Relaxed structures: Fd-3m HfW2(100) on P42/nmc HfO2(100)

2 cells of HfW2(100) on 3 of HfO2(100), with [011] along [001]; the film is strained by +0.0% and −3.6% in the plane and +1.7% along its normal. The learned potential PET-MAD placed the film on the substrate, for up to three pairs of terminations. DFT then relaxed up to 6 Å on each side of the interface, with the rest of the substrate held and the rest of the film rigid, and the same atoms of each slab alone.

The interface (47 Hf, 66 O and 28 W atoms), relaxed in r2SCAN+rVV10:
141
Lattice="0 5.1523 0 -10.6927 0 0 0 0 46.08" pbc="T T F"
O -8.911 0.911 7.062
O -5.347 0.911 7.062
O -1.782 0.911 7.062
O -8.912 3.343 7.128
O -5.348 3.343 7.128
O -1.783 3.343 7.128
Hf -7.129 2.046 7.403
Hf -3.565 2.046 7.403
Hf -0.001 2.046 7.403
Hf -8.91 4.676 8.667
Hf -5.346 4.676 8.667
Hf -1.782 4.676 8.667
O -10.692 0.693 8.914
O -7.127 0.693 8.914
O -3.563 0.693 8.914
O -7.129 3.313 8.961
O -3.565 3.313 8.961
O -0.001 3.313 8.961
O -8.912 4.135 10.727
O -5.348 4.135 10.727
O -1.784 4.135 10.727
O -8.91 1.568 10.884
O -5.346 1.568 10.884
O -1.782 1.568 10.884
Hf -10.691 2.522 10.894
Hf -7.126 2.522 10.894
Hf -3.562 2.522 10.894
Hf -8.911 0 12.567
Hf -5.346 0 12.567
Hf -1.782 0 12.567
O -7.128 1.038 12.567
O -3.564 1.038 12.567
O 0 1.038 12.567
O -7.128 3.615 12.567
O -3.564 3.615 12.567
O 0 3.615 12.567
O -8.911 1.538 14.349
O -5.346 1.538 14.349
O -1.782 1.538 14.349
Hf -7.128 2.576 14.349
Hf -3.564 2.576 14.349
Hf 0 2.576 14.349
O -8.911 4.114 14.349
O -5.346 4.114 14.349
O -1.782 4.114 14.349
Hf -8.911 0 16.131
Hf -5.346 0 16.131
Hf -1.782 0 16.131
O -7.128 1.038 16.131
O -3.564 1.038 16.131
O 0 1.038 16.131
O -7.128 3.615 16.131
O -3.564 3.615 16.131
O 0 3.615 16.131
O -8.911 1.538 17.913
O -5.346 1.538 17.913
O -1.782 1.538 17.913
Hf -7.128 2.576 17.913
Hf -3.564 2.576 17.913
Hf 0 2.576 17.913
O -8.911 4.114 17.913
O -5.346 4.114 17.913
O -1.782 4.114 17.913
Hf -8.911 0 19.695
Hf -5.346 0 19.695
Hf -1.782 0 19.695
O -7.128 1.038 19.695
O -3.564 1.038 19.695
O 0 1.038 19.695
O -7.128 3.615 19.695
O -3.564 3.615 19.695
O 0 3.615 19.695
O -9.078 4.036 21.422
O -9.003 1.433 21.463
Hf -7.306 2.57 21.487
Hf -0.052 2.638 21.496
O -1.674 4.177 21.507
O -1.782 1.56 21.641
O -5.45 1.735 21.551
Hf -3.581 2.695 21.565
O -4.903 4.364 21.563
O -7.09 4.122 22.713
Hf -5.629 0.262 23.23
Hf -8.898 5.128 23.17
O -3.694 1.095 23.278
Hf -1.85 0.094 23.356
O -7.368 1.465 23.388
O -10.541 3.611 23.372
O -3.106 3.598 23.425
O -10.638 1.063 23.531
O -5.462 3.971 24.802
Hf -3.853 2.541 24.984
O -8.206 4.399 24.958
O -5.536 1.38 25.094
O -1.996 1.552 25.075
Hf -0.217 2.532 25.071
O -1.293 4.331 25.356
Hf -7.066 2.731 25.638
O -8.973 1.897 25.733
W -5.177 5.122 26.666
W -8.327 0.046 26.8
W -2.751 0.176 26.756
W -0.085 4.875 26.999
Hf -9.424 2.546 27.878
Hf -4.071 2.61 28
W -6.746 1.277 28.626
W -6.763 3.874 28.577
W -1.394 1.297 28.743
W -1.434 3.88 28.806
Hf -4.088 0.014 29.697
Hf -9.398 5.14 29.728
W -8.071 2.58 30.63
W -5.432 2.58 30.635
W -0.07 2.55 30.697
W -2.753 2.569 30.688
Hf -6.751 5.149 31.578
Hf -1.405 5.145 31.633
W -9.426 1.282 32.586
W -4.08 1.282 32.586
W -9.425 3.858 32.584
W -4.079 3.858 32.584
Hf -6.753 2.57 33.546
Hf -1.406 2.57 33.546
W -8.091 5.147 34.509
W -5.414 5.146 34.508
W -2.744 5.147 34.509
W -0.068 5.146 34.508
Hf -9.425 2.571 35.469
Hf -4.079 2.571 35.469
W -6.75 1.286 36.424
W -1.403 1.286 36.424
W -6.75 3.858 36.427
W -1.404 3.858 36.427
Hf -9.421 5.147 37.366
Hf -4.075 5.147 37.366
W -8.104 2.572 38.342
W -5.388 2.575 38.341
W -2.758 2.572 38.342
W -0.042 2.575 38.341
Hf -6.749 0.003 39.063
Hf -1.403 0.003 39.063

The strained slab of Fd-3m HfW2(100) alone (14 Hf and 28 W atoms), relaxed in r2SCAN+rVV10:
42
Lattice="0 5.1523 0 -10.6927 0 0 0 0 25.6" pbc="T T F"
W -10.404 0.068 6.742
W -7.928 0.068 6.744
W -5.057 0.068 6.742
W -2.582 0.068 6.744
Hf -9.165 2.644 7.619
Hf -3.819 2.644 7.619
W -6.492 1.357 8.503
W -1.146 1.357 8.503
W -6.492 3.929 8.502
W -1.146 3.929 8.502
Hf -9.166 0.067 9.512
Hf -3.819 0.067 9.512
W -10.502 2.643 10.451
W -7.829 2.643 10.451
W -5.156 2.643 10.451
W -2.482 2.643 10.451
Hf -6.493 0.066 11.409
Hf -1.147 0.066 11.409
W -9.166 1.354 12.377
W -3.82 1.354 12.377
W -9.165 3.93 12.376
W -3.819 3.93 12.376
Hf -6.493 2.643 13.338
Hf -1.146 2.643 13.338
W -10.501 0.066 14.3
W -7.831 0.067 14.3
W -5.154 0.066 14.3
W -2.485 0.067 14.3
Hf -9.165 2.643 15.261
Hf -3.819 2.643 15.261
W -6.49 1.359 16.216
W -1.144 1.359 16.216
W -6.491 3.93 16.219
W -1.145 3.93 16.219
Hf -9.162 0.067 17.158
Hf -3.815 0.067 17.158
W -10.475 2.647 18.133
W -7.845 2.644 18.133
W -5.128 2.647 18.133
W -2.498 2.644 18.133
Hf -6.49 0.075 18.854
Hf -1.143 0.075 18.854

The interface (47 Hf, 66 O and 28 W atoms), relaxed in r2SCAN+rVV10:
141
Lattice="0 5.1523 0 -10.6927 0 0 0 0 46.08" pbc="T T F"
O -8.911 0.911 6.992
O -5.347 0.911 6.992
O -1.782 0.911 6.992
O -8.912 3.343 7.057
O -5.348 3.343 7.057
O -1.783 3.343 7.057
Hf -7.129 2.046 7.332
Hf -3.565 2.046 7.332
Hf -0.001 2.046 7.332
Hf -8.91 4.676 8.596
Hf -5.346 4.676 8.596
Hf -1.782 4.676 8.596
O -10.692 0.693 8.844
O -7.127 0.693 8.844
O -3.563 0.693 8.844
O -7.129 3.313 8.891
O -3.565 3.313 8.891
O -0.001 3.313 8.891
O -8.912 4.135 10.657
O -5.348 4.135 10.657
O -1.784 4.135 10.657
O -8.91 1.568 10.813
O -5.346 1.568 10.813
O -1.782 1.568 10.813
Hf -10.691 2.522 10.823
Hf -7.126 2.522 10.823
Hf -3.562 2.522 10.823
Hf -8.911 0 12.496
Hf -5.346 0 12.496
Hf -1.782 0 12.496
O -7.128 1.038 12.496
O -3.564 1.038 12.496
O 0 1.038 12.496
O -7.128 3.615 12.496
O -3.564 3.615 12.496
O 0 3.615 12.496
O -8.911 1.538 14.278
O -5.346 1.538 14.278
O -1.782 1.538 14.278
Hf -7.128 2.576 14.278
Hf -3.564 2.576 14.278
Hf 0 2.576 14.278
O -8.911 4.114 14.278
O -5.346 4.114 14.278
O -1.782 4.114 14.278
Hf -8.911 0 16.061
Hf -5.346 0 16.061
Hf -1.782 0 16.061
O -7.128 1.038 16.061
O -3.564 1.038 16.061
O 0 1.038 16.061
O -7.128 3.615 16.061
O -3.564 3.615 16.061
O 0 3.615 16.061
O -8.911 1.538 17.843
O -5.346 1.538 17.843
O -1.782 1.538 17.843
Hf -7.128 2.576 17.843
Hf -3.564 2.576 17.843
Hf 0 2.576 17.843
O -8.911 4.114 17.843
O -5.346 4.114 17.843
O -1.782 4.114 17.843
Hf -8.911 0 19.625
Hf -5.346 0 19.625
Hf -1.782 0 19.625
O -7.128 1.038 19.625
O -3.564 1.038 19.625
O 0 1.038 19.625
O -7.128 3.615 19.625
O -3.564 3.615 19.625
O 0 3.615 19.625
O -5.367 1.538 21.324
Hf -7.176 2.523 21.345
O -8.976 4.116 21.372
O -5.303 4.103 21.374
O -8.95 1.496 21.482
Hf -3.614 2.618 21.453
Hf -10.677 2.671 21.485
O -1.641 4.183 21.48
O -1.806 1.606 21.589
O -7.154 3.731 22.976
Hf -5.406 5.095 23.14
O -7.097 1.174 23.217
O -3.585 3.784 23.167
Hf -8.929 5.107 23.245
Hf -1.996 0.102 23.272
O -3.799 1.212 23.286
O -10.281 3.478 23.368
O -0.031 0.909 23.481
Hf -7.145 2.688 24.745
O -1.763 3.956 24.901
O -5.429 4.061 24.898
O -2.034 1.31 25.013
Hf -0.298 2.44 25.093
Hf -3.728 2.646 25.14
O -8.12 4.587 25.092
O -8.913 1.995 25.34
O -5.636 1.509 25.523
Hf -6.804 4.972 26.646
Hf -1.801 5.046 26.818
W -8.651 2.35 27.392
W -5.697 2.394 27.538
W -3.181 2.564 27.835
W -0.358 2.491 27.901
Hf -9.736 5.023 28.671
Hf -4.44 5.049 28.763
W -7.131 1.172 29.47
W -7.143 3.723 29.492
W -1.773 1.173 29.667
W -1.778 3.765 29.669
Hf -9.765 2.45 30.579
Hf -4.489 2.469 30.593
W -8.445 5.033 31.476
W -5.806 5.037 31.496
W -3.12 5.044 31.549
W -0.429 5.034 31.538
Hf -7.128 2.461 32.484
Hf -1.781 2.461 32.484
W -9.8 1.173 33.444
W -4.454 1.173 33.444
W -9.801 3.749 33.446
W -4.455 3.749 33.446
Hf -7.127 5.038 34.424
Hf -1.78 5.038 34.424
W -8.464 2.462 35.372
W -5.79 2.46 35.373
W -3.118 2.462 35.372
W -0.444 2.46 35.373
Hf -9.798 5.038 36.342
Hf -4.452 5.038 36.342
W -7.126 1.177 37.31
W -1.78 1.177 37.31
W -7.124 3.747 37.304
W -1.778 3.747 37.304
Hf -9.798 2.466 38.19
Hf -4.452 2.466 38.19
W -8.57 5.043 39.075
W -5.678 5.042 39.077
W -3.224 5.043 39.075
W -0.332 5.042 39.077

The strained slab of Fd-3m HfW2(100) alone (14 Hf and 28 W atoms), relaxed in r2SCAN+rVV10:
42
Lattice="0 5.1523 0 -10.6927 0 0 0 0 25.6" pbc="T T F"
Hf -7.062 5.002 6.742
Hf -1.716 5.003 6.741
W -8.441 2.425 7.447
W -5.688 2.426 7.448
W -3.095 2.425 7.447
W -0.342 2.426 7.448
Hf -9.736 5.002 8.466
Hf -4.389 5.002 8.466
W -7.063 1.149 9.374
W -1.717 1.149 9.374
W -7.063 3.703 9.374
W -1.717 3.704 9.374
Hf -9.736 2.425 10.334
Hf -4.39 2.425 10.334
W -8.393 5.001 11.305
W -5.734 5.002 11.305
W -3.047 5.001 11.305
W -0.387 5.002 11.305
Hf -7.064 2.425 12.261
Hf -1.718 2.425 12.261
W -9.736 1.137 13.221
W -4.39 1.137 13.221
W -9.738 3.713 13.223
W -4.391 3.713 13.223
Hf -7.063 5.002 14.201
Hf -1.717 5.002 14.201
W -8.401 2.425 15.149
W -5.727 2.424 15.15
W -3.055 2.425 15.149
W -0.38 2.424 15.15
Hf -9.735 5.002 16.119
Hf -4.388 5.002 16.119
W -7.063 1.141 17.087
W -1.716 1.141 17.087
W -7.061 3.711 17.081
W -1.714 3.711 17.081
Hf -9.734 2.43 17.967
Hf -4.388 2.43 17.967
W -8.507 5.007 18.852
W -5.614 5.006 18.854
W -3.16 5.007 18.852
W -0.268 5.006 18.854
